Relaxed structures: amorphous Si57Al24Zr19 oxynitride with 49% N

A learned potential made each cell by melting and quenching, and DFT then relaxed it at 0 K.

A cell of the glass, with its volume free (Al9N29O30Si22Zr8), relaxed in r2SCAN+rVV10:
98
Lattice="10.5807 0 0 0 10.5807 0 0 0 10.5807" pbc="T T T"
N 9.429 1.298 0.002
Al 3.131 7.01 0.001
Si 9.127 8.571 0.019
O 0.804 3.325 0.186
N 4.599 8.177 0.343
Al 7.704 4.649 0.392
Si 0.147 6.031 0.38
O 8.144 9.602 0.767
Si 10.477 2.104 0.993
Al 2.354 2.75 0.97
N 9.458 5.071 1.048
O 9.976 7.497 0.988
O 5.182 0.852 1.137
N 1.339 1.159 1.099
N 1.784 6.092 1.058
Zr 5.222 2.861 1.282
O 2.462 9.541 1.354
O 7.559 1.425 1.913
O 6.633 4.715 1.881
Zr 5.058 9.466 1.919
Si 1.275 10.397 2.214
N 9.786 2.823 2.378
N 10.358 9.597 2.361
Al 8.488 10.286 2.432
N 2.962 3.563 2.494
Si 2.281 5.201 2.493
Si 9.94 4.487 2.605
Al 9.986 7.892 2.861
N 6.871 9.523 3.118
Si 8.412 2.125 3.151
O 0.797 4.967 3.153
O 8.25 7.341 3.277
O 4.32 8.61 3.494
N 2.004 0.462 3.606
N 3.314 6.078 3.556
Zr 7.165 5.4 3.692
N 9.034 0.778 3.823
O 9.014 4.922 3.856
O 7.387 3.06 4.021
O 4.733 2.004 4.301
Zr 2.835 2.35 4.339
Si 3.413 7.604 4.334
Si 7.493 8.493 4.264
O 10.457 7.541 4.5
O 2.192 8.513 4.832
O 5.605 4.728 4.859
Si 4.067 5.341 4.993
Si 1.87 10.089 4.97
O 6.551 7.377 5.082
Si 9.137 0.328 5.383
N 3.108 4.151 5.577
N 8.515 9.159 5.614
Zr 6.174 2.486 5.689
N 0.271 10.093 5.697
N 4.103 6.876 5.781
Si 10.199 8.488 5.772
O 7.504 0.917 5.878
O 1.305 2.608 5.937
N 2.703 0.392 6.171
Si 5.452 7.691 6.334
O 5.07 9.326 6.297
O 9.758 1.555 6.356
Si 1.802 4.035 6.622
O 0.528 5.099 6.607
Al 0.943 1.049 6.746
O 5.275 1.038 7.023
Si 4.041 10.533 7.064
N 0.152 7.715 7.2
N 7.207 3.244 7.345
Zr 6.914 10.143 7.337
O 8.6 6.18 7.374
Al 8.8 2.462 7.516
Si 10.23 6.051 7.581
N 6.221 7.708 7.856
N 2.21 3.784 8.245
O 4.936 3.943 8.208
O 8.606 0.705 8.361
O 9.855 3.458 8.423
Si 7.501 6.705 8.52
N 0.913 1.037 8.644
N 3.756 9.951 8.629
Si 6.484 3.884 8.733
Si 0.576 7.954 8.814
Al 0.801 2.964 9.006
Si 3.606 4.184 9.128
N 6.435 10.165 9.246
Si 10.012 0.434 9.256
N 0.108 6.341 9.266
Al 5.177 8.835 9.321
N 7.069 5.358 9.405
O 2.041 8.129 9.522
O 3.671 5.732 9.566
O 8.217 7.736 9.571
N 10.345 9.336 9.598
Zr 2.282 10.197 9.985
N 6.716 3.018 10.295
Zr 7.32 0.967 10.436
N 3.771 3.097 10.476

A cell of the glass, with its volume free (Al10N30O32Si24Zr7), relaxed in r2SCAN+rVV10:
103
Lattice="10.6932 0 0 0 10.6932 0 0 0 10.6932" pbc="T T T"
Zr 7.363 1.902 0.037
O 7.96 6.199 0.13
N 2.06 6.027 0.187
Al 8.73 4.492 0.309
Si 8.987 7.49 0.387
Si 8.619 10.078 0.74
O 10.217 10.176 0.692
O 5.177 9.204 0.889
Si 5.516 4.954 1.021
N 7.966 8.624 1.212
O 1.146 3.869 1.304
N 7.035 3.94 1.302
O 10.279 7.174 1.308
O 5.821 1.205 1.381
O 5.612 6.502 1.48
Al 1.335 7.083 1.52
O 8.239 0.629 1.699
Zr 3.393 10.289 1.684
N 1.936 8.889 1.825
N 4.207 4.078 1.942
Al 6.294 8.107 1.89
N 2.91 1.664 2.119
Al 4.644 2.246 2.125
Si 2.435 3.279 2.078
Si 7.421 3.93 2.994
O 8.959 4.622 3.037
Zr 6.919 0.523 3.175
O 1.994 6.834 3.251
O 7.413 7.331 3.303
O 5.694 9.335 3.37
O 2.163 3.982 3.53
Si 1.92 8.481 3.488
O 5.122 1.503 3.703
N 7.651 2.385 3.664
N 6.249 4.827 3.927
Zr 3.951 5.112 3.912
N 4.816 6.962 4.142
Si 6.433 6.468 4.291
O 0.552 8.95 4.314
N 3.177 9.347 4.323
Si 4.707 8.575 4.475
Si 9.578 4.828 4.552
O 8.031 10.108 4.61
O 9.865 6.402 4.706
Zr 8.864 8.086 4.67
O 0.163 3.903 5.021
O 3.818 3.203 5.094
Si 4.846 1.972 5.254
Al 1.992 3.558 5.266
Si 7.803 2.577 5.352
N 8.457 4.164 5.697
N 7.177 7.114 5.813
N 9.043 1.523 5.954
N 6.295 2.343 6.044
N 2.641 5.176 5.954
Si 0.685 9.072 6.007
Si 3.455 9.974 6.001
N 4.349 0.666 6.145
Si 8.676 10.571 6.142
N 4.754 8.73 6.233
Al 10.169 2.867 6.345
O 1.408 7.663 6.301
N 9.752 9.248 6.338
O 1.247 2.26 6.387
N 1.829 10.212 6.637
Al 7.254 5.304 6.658
Si 1.564 6.185 6.908
Si 5.842 7.6 7.014
N 5.399 5.91 7.107
Si 3.841 5.217 7.324
O 0.058 5.718 7.333
N 7.533 10.285 7.346
Si 1.539 1.028 7.474
Zr 6.037 0.916 7.58
O 4.192 3.736 7.911
O 9.965 3.422 8.016
O 2.92 1.395 8.203
N 2.655 6.088 8.2
N 8.064 5.429 8.262
Si 9.697 5.107 8.439
N 0.304 0.941 8.679
N 6.405 8.007 8.701
Al 7.929 9.187 8.763
N 6.404 2.402 8.998
O 4.864 10.638 9.129
Si 5.08 3.454 9.257
O 1.311 8.149 9.332
Si 10.516 2.489 9.352
Al 6.767 6.15 9.351
Si 3.609 0.992 9.592
O 1.257 3.322 9.596
Si 2.504 7.039 9.581
O 9.212 8.28 9.616
O 3.842 7.852 9.741
Al 5.096 8.957 9.825
N 5.454 4.934 10.01
Zr 0.851 9.931 10
O 7.854 10.567 10.022
N 10.203 5.196 10.059
O 4.122 2.431 10.201
N 2.669 0.008 10.538
N 9.236 2.693 10.483
Si 1.063 4.67 10.559

A cell of the glass, with its volume free (Al9N29O30Si22Zr8), relaxed in r2SCAN+rVV10:
98
Lattice="10.5809 0 0 0 10.5809 0 0 0 10.5809" pbc="T T T"
Zr 0.221 6.686 0.337
O 2.23 6.636 0.43
Al 2.418 9.386 0.752
Si 3.756 6.871 0.896
O 6.456 7.924 0.947
Si 7.459 3.658 0.995
N 5.736 3.158 1.119
Si 0.848 3.851 1.215
N 7.597 5.329 1.239
N 9.112 7.678 1.228
Si 5.526 9.203 1.208
Si 0.537 0.722 1.302
O 0.854 8.498 1.328
O 10.428 5.121 1.504
N 3.928 8.533 1.514
N 0.021 2.347 1.581
Si 7.608 6.98 1.575
Al 3.823 3.88 1.651
O 9.788 10.466 1.852
N 1.972 0.13 2.001
O 4.255 5.718 2.001
O 2.157 4.015 2.081
Si 9.934 8.842 2.096
O 6.239 10.048 2.411
N 7.929 3.002 2.525
Al 9.535 2.288 3.073
Al 6.057 2.916 3.083
N 7.288 6.945 3.318
O 4.227 3.114 3.406
Zr 8.226 4.962 3.356
Zr 2.773 9.558 3.547
O 10.047 3.903 3.736
N 9.765 8.682 3.79
O 6.223 4.55 3.851
Zr 5.14 6.268 3.9
O 2.995 7.557 3.894
Si 6.094 10.543 3.931
O 6.515 1.561 4.184
N 4.488 10.33 4.348
N 9.766 1.067 4.5
Si 10.315 9.992 4.704
O 1.778 3.424 4.851
Si 3.553 3.319 4.959
Si 0.411 4.322 4.99
O 0.693 5.896 5.037
Zr 7.956 8.022 5
N 7.215 9.9 5.019
Al 2.299 6.54 5.134
N 1.364 10.009 5.192
N 3.581 5.2 5.25
O 8.299 5.042 5.427
O 5.554 7.562 5.362
N 3.139 1.733 5.578
Zr 8.128 0.978 5.788
Si 4.156 0.44 5.867
Zr 1.152 1.808 6.212
O 9.464 9.627 6.17
N 10.312 3.461 6.293
N 4.82 3.522 6.431
Si 8.757 4.051 6.607
O 2.634 7.504 6.598
O 5.59 0.953 6.68
Al 1.997 9.141 6.717
Al 4.586 8.002 6.831
Si 3.997 4.915 6.933
N 3.655 9.814 6.942
N 8.252 7.452 7.002
N 7.518 2.797 7.205
Si 5.793 2.501 7.283
O 9.636 1.103 7.444
O 4.828 6.214 7.545
Si 9.739 10.109 7.751
O 2.753 4.48 7.934
O 0.793 9.816 7.97
N 8.707 4.822 8.115
N 5.787 8.769 8.069
N 1.953 1.87 8.23
Si 7.376 8.38 8.178
Si 8.827 6.469 8.265
O 8.488 9.557 8.624
Si 7.68 3.69 8.832
Zr 4.702 10.423 8.795
O 5.394 1.953 8.876
O 10.169 6.925 9.012
Si 1.587 0.457 9.122
Si 2.268 3.394 9.14
Al 5.782 6.124 9.091
N 6.125 4.309 9.171
O 7.442 6.971 9.215
N 2.825 10.063 9.695
N 0.84 3.728 10.048
Si 5.153 3.185 10.072
N 0.303 0.717 10.165
Al 10.072 2.41 10.225
N 8.29 2.933 10.208
O 4.63 6.679 10.173
N 3.53 3.396 10.328
O 5.549 10.213 10.551

A cell of the glass, with its volume free (Al10N30O30Si23Zr7), relaxed in r2SCAN+rVV10:
100
Lattice="10.5815 0 0 0 10.5815 0 0 0 10.5815" pbc="T T T"
O 8.143 0.041 0.014
O 0.335 0.091 0.201
Si 0.73 1.629 0.299
N 6.178 8.083 0.446
O 8.547 4.228 0.507
O 2.955 6.898 0.645
Al 8.113 7.584 0.551
N 0.493 5.476 0.708
N 9.563 8.618 0.894
N 5.53 0.305 1.018
O 10.052 2.334 1.038
Si 5.91 6.37 0.956
Si 4.928 9.326 0.961
Al 5.444 2.187 1.146
Si 7.198 0.33 1.315
O 1.955 1.795 1.31
N 7.316 1.998 1.599
Si 8.686 3.026 1.601
O 7.528 6.374 1.692
Si 2.878 7.694 2.083
N 1.648 8.871 2.089
Al 1.286 5.208 2.338
O 4.215 8.658 2.308
Si 10.503 8.91 2.261
N 5.218 6.079 2.436
O 2.492 3.836 2.642
O 7.506 9.844 2.573
O 5.19 3.061 2.728
Si 2.007 2.255 2.851
O 0.134 10.445 3.088
N 8.627 3.459 3.247
N 2.485 6.438 3.213
Si 1.8 10.097 3.276
N 2.869 0.86 3.433
O 9.905 7.893 3.357
Zr 4.222 4.751 3.523
O 0.657 2.448 3.696
Zr 6.924 6.698 3.707
Zr 6.864 2.442 3.921
O 0.512 5.212 4.022
N 5.719 0.578 4.172
Si 7.069 10.12 4.171
Al 9.5 4.482 4.438
O 8.177 0.751 4.561
Si 4.135 1.024 4.606
O 8.562 5.968 4.637
O 1.822 9.276 4.683
Si 1.826 6.021 4.797
O 5.771 5.547 4.872
Zr 10.085 1.483 5.045
N 7.215 8.529 4.958
O 3.934 2.603 5.088
Zr 9.816 7.636 5.32
N 3.11 5.112 5.422
O 6.533 3.064 5.759
O 4.229 8.12 5.759
O 9.695 3.464 5.86
O 3.848 0.2 5.958
N 1.291 0.996 6.034
N 1.079 6.894 6.065
N 10.058 9.658 6.067
Si 1.207 9.915 6.068
Al 3.323 3.574 6.43
Zr 4.647 6.31 6.463
Si 7.309 8.255 6.733
Si 3.815 9.384 6.737
N 8.722 7.272 7.106
O 1.817 3.33 7.336
N 2.17 9.149 7.27
N 7.532 9.935 7.283
Si 6.283 3.291 7.353
N 9.592 1.477 7.494
Si 1.905 7.466 7.496
Si 9.226 10.374 7.457
Al 9.215 3.372 7.619
N 6.248 7.169 7.613
Al 0.917 1.621 7.662
N 4.717 4.044 7.717
Si 6.141 0.124 7.761
O 6.163 1.698 7.934
N 7.588 4.169 7.951
N 4.943 9.623 7.974
N 3.35 6.806 8.067
Al 7.632 5.989 8.202
Al 9.745 7.611 8.622
O 0.901 7.128 8.819
N 9.708 9.416 8.779
Si 1.386 3.704 8.906
N 10.379 4.347 8.859
Zr 4.769 7.777 9.255
N 1.306 2.097 9.385
Si 4.475 4.356 9.47
O 2.653 4.635 9.553
N 8.736 6.486 9.718
N 5.346 5.713 10.059
Al 1.79 6.207 10.166
Si 9.694 5.091 10.303
O 3.86 9.171 10.344
O 4.741 3.078 10.409
Si 9.591 9.887 10.368

A cell of the glass, with its volume free (Al10N30O32Si23Zr8), relaxed in r2SCAN+rVV10:
103
Lattice="10.6824 0 0 0 10.6824 0 0 0 10.6824" pbc="T T T"
Si 7.784 5.545 0.095
O 6.318 8.521 0.087
Al 1.076 9.055 0.243
N 0.184 0.009 0.406
O 5.655 3.268 0.359
N 2.945 9.177 0.519
Si 9.404 3.041 0.609
Si 7.252 9.793 0.566
N 6.466 0.567 0.834
O 2.174 3.357 0.917
O 3.684 5.649 0.885
N 6.28 5.912 0.883
N 8.204 4.153 1.012
Al 1.977 5.087 1.101
Zr 4.37 7.548 1.152
Al 9.143 7.7 1.412
O 0.234 8.083 1.534
Al 3.032 0.129 1.553
O 7.969 8.981 1.925
Si 0.061 0.638 1.994
N 9.916 2.252 2.057
Zr 6.479 4.157 2.087
Si 5.979 0.834 2.427
O 4.471 0.152 2.623
N 1.631 0.428 2.712
N 1.381 5.734 2.742
O 9.435 6.722 2.887
Si 0.44 7.126 2.876
N 5.889 2.313 3.143
N 4.644 8 3.095
N 9.836 10.404 3.099
Si 8.36 9.83 3.49
O 6.895 10.607 3.479
Si 9.438 2.874 3.61
O 6.731 6.251 3.666
N 7.896 3.681 3.849
O 2.333 3.594 4.134
O 10.335 4.196 4.08
Si 1.259 4.796 4.174
N 0.698 8.065 4.212
Si 5.535 7.214 4.274
Zr 8.464 5.631 4.522
Zr 4.584 9.954 4.525
Zr 0.898 10.209 4.468
Si 6.581 2.832 4.635
O 9.482 1.76 4.756
O 8.445 9.091 4.912
Al 3.563 3.07 5.195
N 5.253 3.744 5.162
N 2.813 9.748 5.318
N 5.915 8.573 5.42
N 1.157 5.656 5.647
N 4.811 6.353 5.621
Si 0.466 7.236 5.659
O 5.141 0.678 5.941
O 9.545 6.675 5.889
O 0.729 0.876 6.127
O 7.189 2.213 6.079
Si 5.611 4.994 6.235
N 7.293 5.343 6.31
Al 7.54 9.049 6.477
Zr 9.494 1.493 6.746
Si 5.081 7.683 6.666
N 3.015 2.635 6.831
N 0.847 8.486 6.796
Si 2.469 9.199 6.918
Si 6.267 1.128 7.027
O 7.472 0.019 7.095
Al 0.632 4.84 7.254
O 3.661 8.109 7.293
Al 1.862 1.302 7.516
N 10.262 3.262 7.513
O 8.904 8.395 7.577
O 4.817 4.698 7.71
Zr 8.239 6.371 7.771
N 6.423 7.795 7.806
Si 3.302 3.881 7.892
Si 10.417 9.012 8.035
O 2.147 4.956 8.097
N 2.456 10.368 8.11
N 10.105 0.004 8.235
O 10.263 5.909 8.342
O 5.889 1.692 8.498
O 5.034 9.801 9.08
N 1.44 2.172 9.163
Si 10.59 2.867 9.161
O 7.195 5.223 9.242
Si 5.644 8.335 9.229
O 3.697 3.482 9.467
N 0.257 8.291 9.479
O 4.656 7.1 9.642
Al 3.418 10.228 9.616
Si 10.614 6.659 9.803
Si 9.695 0.291 9.868
N 9.269 1.947 9.932
Zr 5.092 5.052 9.997
Al 5.48 1.642 10.246
O 8.422 9.94 10.185
Si 2.609 2.48 10.333
O 10.447 3.984 10.385
O 1.173 6.105 10.63
N 9.005 6.705 10.574
N 3.637 1.135 10.679

A cell of the glass, with its volume free (Al9N29O30Si22Zr8), relaxed in r2SCAN+rVV10:
98
Lattice="10.4512 0 0 0 10.4512 0 0 0 10.4512" pbc="T T T"
N 0.001 2.349 0.036
O 1.183 7.075 0.041
N 2.882 3.004 0.109
O 8.296 1.21 0.238
O 3.957 6.495 0.164
Al 2.796 7.731 0.322
N 9.213 6.127 0.354
Si 8.876 2.683 0.706
O 2.214 0.25 0.906
Si 0.355 6.016 1.013
Si 8.354 9.96 1.12
Al 0.7 1.062 1.238
Al 6.291 7.791 1.241
Al 4.203 3.66 1.342
N 1.04 4.532 1.376
N 5.825 2.553 1.473
O 9.984 10.164 1.635
N 8.008 8.318 1.738
N 4.518 0.101 1.834
Si 8.694 6.817 1.975
O 7.207 0.196 2.11
N 2.659 8.383 2.053
Si 5.827 1.029 2.233
O 8.703 2.931 2.292
Si 2.974 10.076 2.263
N 10.409 6.877 2.476
O 0.941 2.115 2.603
O 5.117 4.682 2.743
Si 1.346 3.627 2.822
O 3.05 3.544 2.904
O 5.44 7.725 2.872
N 7.814 5.763 3.004
Zr 7.071 3.746 3.13
Al 3.69 7.564 3.333
Zr 0.557 8.939 3.273
O 2.947 5.999 3.544
N 2.049 10.27 3.66
O 5.818 1.697 3.77
Si 3.874 4.711 3.815
O 0.856 4.439 4.111
Al 0.506 6.131 4.111
O 9.318 9.427 4.479
Si 7.882 5.73 4.723
Al 5.82 8.147 4.693
N 0.95 7.733 4.983
O 6.243 9.783 5.001
Al 1.787 0.846 5.138
Si 6.335 0.914 5.119
O 0.101 1.215 5.136
O 7.931 1.258 5.096
O 9.436 6.184 5.113
N 4.03 7.988 5.126
N 7.47 4.152 5.162
Si 9.245 0.388 5.392
O 2.964 2.052 5.367
N 4.296 4.398 5.422
N 7.051 6.968 5.665
Zr 9.249 8.039 6.143
Si 4.127 2.772 6.168
Zr 2.472 8.102 6.284
N 5.503 1.726 6.392
O 2.003 10.161 6.608
O 9.925 3.978 6.734
Al 8.193 3.74 6.897
O 2.541 6.01 6.942
O 9.145 10.061 6.861
Si 3.97 5.148 6.983
Si 6.748 6.487 7.381
Zr 0.555 5.306 7.468
N 3.72 3.583 7.653
N 10.375 7.326 7.667
O 0.609 1.695 7.783
N 7.895 2.138 7.824
Si 6.348 1.46 7.887
N 5.118 6.098 7.897
O 7.262 7.94 7.995
Si 1.691 0.513 8.08
N 7.832 5.321 8.063
O 6.356 10.268 8.103
N 3.154 1.116 8.649
Zr 9.425 0.99 8.735
Si 3.82 2.705 9.119
Si 6.98 9.13 9.079
N 0.699 9.956 9.053
O 0.977 4.579 9.213
N 5.464 1.894 9.309
Zr 10.217 8.305 9.444
O 3.225 8.801 9.451
Si 5.131 5.843 9.72
Si 7.91 5.43 9.84
N 8.469 9.478 9.802
N 5.015 4.209 10.091
Zr 4.09 10.417 10.066
Si 6.239 3.059 10.341
O 5.877 9.009 10.313
Si 1.289 3.539 10.422
N 7.807 3.772 10.363
N 6.595 6.413 10.383
